Relaxed structures: P213 OsSi(100) on R-3m AgScO2(01-12)

2 cells of OsSi(100) on 2 of AgScO2(01-12), with [01-1] along [2-1-10]; the film is strained by −3.7% and −4.6% in the plane and +6.3% along its normal. The learned potential PET-MAD placed the film on the substrate, for up to three pairs of terminations. DFT then relaxed up to 6 Å on each side of the interface, with the rest of the substrate held and the rest of the film rigid, and the same atoms of each slab alone.

The interface (14 Ag, 28 O, 40 Os, 14 Sc and 40 Si atoms), relaxed in r2SCAN+rVV10:
136
Lattice="6.3988 0 0 0 6.4604 0 0 0 56" pbc="T T F"
O 3.198 3.623 6.901
O 6.398 3.623 6.901
Ag 3.199 1.649 7.481
Ag 6.398 1.649 7.481
Sc 1.601 4.682 7.491
Sc 4.8 4.682 7.491
O 0 6.079 7.926
O 3.2 6.079 7.926
O 1.6 4.469 9.504
O 4.8 4.469 9.504
Sc 0 5.757 10.01
Sc 3.199 5.757 10.01
Ag 1.601 2.486 10.086
Ag 4.8 2.486 10.086
O 1.601 0.5 10.621
O 4.8 0.5 10.621
O 0 5.272 12.081
O 3.199 5.272 12.081
Sc 1.6 0.061 12.672
Sc 4.799 0.061 12.672
Ag 0 3.292 12.672
Ag 3.199 3.292 12.672
O 0 1.311 13.262
O 3.199 1.311 13.262
O 1.6 6.064 14.736
O 4.799 6.064 14.736
Sc 0 0.854 15.327
Sc 3.199 0.854 15.327
Ag 1.6 4.084 15.327
Ag 4.799 4.084 15.327
O 1.6 2.103 15.918
O 4.799 2.103 15.918
O 0 0.396 17.391
O 3.199 0.396 17.391
Sc 1.6 1.646 17.982
Sc 4.799 1.646 17.982
Ag 0 4.876 17.982
Ag 3.199 4.876 17.982
O 0 2.896 18.573
O 3.199 2.896 18.573
O 1.583 1.196 20.044
O 4.8 1.214 20.042
Sc 3.177 2.43 20.641
Sc 0.001 2.484 20.618
Ag 1.598 5.665 20.64
Ag 4.791 5.69 20.586
O 4.778 3.719 21.186
O 1.591 3.692 21.28
O 3.206 1.979 22.656
O 6.361 2.061 22.667
Ag 6.386 0.05 23.036
Sc 4.734 3.258 23.196
Sc 1.643 3.179 23.355
O 3.167 4.494 23.672
O 6.363 4.539 23.815
Ag 2.785 0.191 24.018
Si 5.987 4.945 25.47
Os 0.464 0.823 25.708
Os 3.676 4.048 25.723
Si 2.72 1.823 25.861
Si 5.182 2.402 26.362
Si 1.93 5.596 26.419
Os 4.346 0.144 26.724
Os 1.058 3.404 26.778
Os 2.011 0.935 28.09
Os 5.183 4.168 28.118
Si 6.202 0.055 28.208
Si 2.995 3.299 28.22
Si 0.437 2.672 29.013
Si 3.654 5.896 28.986
Os 4.48 1.64 29.271
Os 1.278 4.879 29.27
Os 0.501 0.866 30.57
Os 3.695 4.093 30.578
Si 2.669 1.753 30.808
Si 5.862 4.982 30.8
Si 5.255 2.349 31.526
Si 2.055 5.58 31.526
Os 4.398 0.165 31.793
Os 1.198 3.395 31.793
Os 1.96 0.93 33.079
Os 5.159 4.16 33.079
Si 6.19 0.065 33.354
Si 2.991 3.295 33.354
Si 0.401 2.688 34.049
Si 3.601 5.919 34.049
Os 4.453 1.646 34.313
Os 1.254 4.876 34.313
Os 0.497 0.877 35.603
Os 3.696 4.107 35.603
Si 2.663 1.747 35.874
Si 5.862 4.977 35.874
Si 5.255 2.349 36.57
Si 2.055 5.58 36.57
Os 4.398 0.165 36.836
Os 1.198 3.395 36.836
Os 1.96 0.93 38.122
Os 5.159 4.16 38.122
Si 6.19 0.065 38.397
Si 2.991 3.295 38.397
Si 0.401 2.688 39.093
Si 3.601 5.919 39.093
Os 4.453 1.646 39.356
Os 1.254 4.876 39.356
Os 0.497 0.877 40.646
Os 3.696 4.107 40.646
Si 2.663 1.747 40.918
Si 5.862 4.977 40.918
Si 5.255 2.349 41.613
Si 2.055 5.58 41.613
Os 4.398 0.165 41.88
Os 1.198 3.395 41.88
Os 1.96 0.93 43.165
Os 5.159 4.16 43.165
Si 6.19 0.065 43.441
Si 2.991 3.295 43.441
Si 0.401 2.688 44.136
Si 3.601 5.919 44.136
Os 4.466 1.648 44.381
Os 1.267 4.878 44.381
Os 0.487 0.859 45.682
Os 3.686 4.089 45.682
Si 2.66 1.725 45.926
Si 5.859 4.955 45.926
Si 5.244 2.355 46.704
Si 2.045 5.585 46.704
Os 4.372 0.142 46.837
Os 1.172 3.372 46.837
Os 1.981 1.066 48.173
Os 5.18 4.296 48.173
Si 6.223 0.115 48.471
Si 3.023 3.345 48.471
Os 4.607 1.662 49.138
Os 1.408 4.892 49.138
Si 0.401 2.679 49.168
Si 3.6 5.909 49.168

The strained slab of P213 OsSi(100) alone (40 Os and 40 Si atoms), relaxed in r2SCAN+rVV10:
80
Lattice="6.3988 0 0 0 6.4604 0 0 0 38.4" pbc="T T F"
Os 0.369 0.831 7.534
Si 2.588 1.826 7.469
Os 3.568 4.061 7.534
Si 5.788 5.056 7.469
Si 5.152 2.472 8.034
Si 1.953 5.702 8.033
Os 4.236 0.257 8.484
Os 1.036 3.487 8.484
Os 1.954 1.026 9.831
Os 5.154 4.256 9.831
Si 6.158 0.147 9.92
Si 2.958 3.378 9.92
Si 0.393 2.752 10.723
Si 3.592 5.982 10.723
Os 4.421 1.729 10.991
Os 1.222 4.96 10.991
Os 0.44 0.949 12.295
Os 3.639 4.18 12.295
Si 2.609 1.838 12.523
Si 5.809 5.068 12.523
Si 5.198 2.435 13.248
Si 1.998 5.665 13.248
Os 4.341 0.25 13.514
Os 1.141 3.48 13.514
Os 1.903 1.016 14.8
Os 5.103 4.246 14.8
Si 6.133 0.15 15.075
Si 2.934 3.381 15.075
Si 0.345 2.774 15.771
Si 3.544 6.004 15.771
Os 4.396 1.731 16.035
Os 1.197 4.962 16.035
Os 0.44 0.962 17.324
Os 3.64 4.193 17.324
Si 2.606 1.832 17.596
Si 5.806 5.063 17.596
Si 5.198 2.435 18.291
Si 1.998 5.665 18.291
Os 4.341 0.25 18.558
Os 1.141 3.48 18.558
Os 1.903 1.016 19.843
Os 5.103 4.246 19.843
Si 6.133 0.15 20.119
Si 2.934 3.381 20.119
Si 0.345 2.774 20.814
Si 3.544 6.004 20.814
Os 4.396 1.731 21.078
Os 1.197 4.962 21.078
Os 0.44 0.962 22.367
Os 3.64 4.193 22.367
Si 2.606 1.832 22.639
Si 5.806 5.063 22.639
Si 5.198 2.435 23.334
Si 1.998 5.665 23.334
Os 4.341 0.25 23.601
Os 1.141 3.48 23.601
Os 1.903 1.016 24.886
Os 5.103 4.246 24.886
Si 6.133 0.15 25.162
Si 2.934 3.381 25.162
Si 0.345 2.774 25.857
Si 3.544 6.004 25.857
Os 4.41 1.733 26.103
Os 1.21 4.964 26.103
Os 0.43 0.945 27.403
Os 3.629 4.175 27.403
Si 2.603 1.811 27.647
Si 5.803 5.041 27.647
Si 5.187 2.441 28.425
Si 1.988 5.671 28.425
Os 4.315 0.228 28.558
Os 1.115 3.458 28.558
Os 1.924 1.152 29.895
Os 5.124 4.382 29.895
Si 6.166 0.201 30.192
Si 2.967 3.431 30.192
Os 4.55 1.748 30.859
Si 0.344 2.765 30.889
Os 1.351 4.978 30.859
Si 3.543 5.995 30.889
